Computed properties of Fr3YLu2S6 (C2/m)

Fr3YLu2S6 was built from FrLuS2 (R-3m; itself a constructed crystal) by replacing 33.3% of the Lu by Y in an ordered pattern.

Our DFT code relaxed the cell in HSE06, with our DFT code's soft PAW datasets, plane waves to 480 eV, Gaussian smearing of 0.02 eV, and energies, forces and stresses corrected to twice the k-points along each axis by r2SCAN's change. A copy was also relaxed with r2SCAN (our DFT code) and r2SCAN+SOC (our DFT code).

Computing times, on virtual CPUs of a shared AMD EPYC server
Method | k-points | One run
HSE06 (our DFT code) | 3×3×3 | 94 s on 2 CPUs
r2SCAN (our DFT code) | 4×4×3 | 91 s on 1 CPU
r2SCAN+SOC (our DFT code) | 4×4×3 | 1.8 min on 2 CPUs
HISS (our DFT code) | 3×3×2 | 77 s on 2 CPUs
One run is the wall time to compute the 12-atom cell from scratch, at fixed geometry with those k-points, plus any analysis of its bands, orbitals and charges, which differs between methods. Semilocal runs correct the energies, forces and stresses of HSE06 (our DFT code) and HISS (our DFT code) for a coarse k-mesh, and a single run's time leaves them out.

The formation energy's elemental references include the S8 molecule.

Property | HSE06 | r2SCAN | r2SCAN+SOC
Band gap (eV) | 3.00 | 2.45 | 2.37
Formation energy (eV/atom) | −1.955 | −2.076 | −2.077
Volume per atom (Å³) | 29.11 | 29.07 | 29.00
Bulk modulus (GPa) | 45 | 46 | n/a
Harmonic-mean hole mass (m_e) | n/a | 0.59 | 0.62

In HSE06 the gap is indirect. mBEEF in the program VASP has no result, as its relaxation didn't settle in 14 steps.

At 0 K, PBEsol in our DFT code finds no imaginary vibration at the zone centre.

The crystal is monoclinic (C2/m). Its primitive cell in fractional coordinates:
a, b, c = 7.031, 7.031, 8.488 Å; α, β, γ = 106.03°, 97.94°, 60°
S 0 0.7788 0.3242
S 0.3374 0.1039 0.3239
S 0.6626 0.4413 0.3239
S 0.3374 0.5587 0.6761
S 0.6626 0.8961 0.6761
S 0 0.2212 0.6758
Y 0 0.5 0.5
Lu 0.3334 0.8333 0.5
Lu 0.6666 0.1667 0.5
Fr 0 0 0
Fr 0.3323 0.3338 0
Fr 0.6677 0.6662 0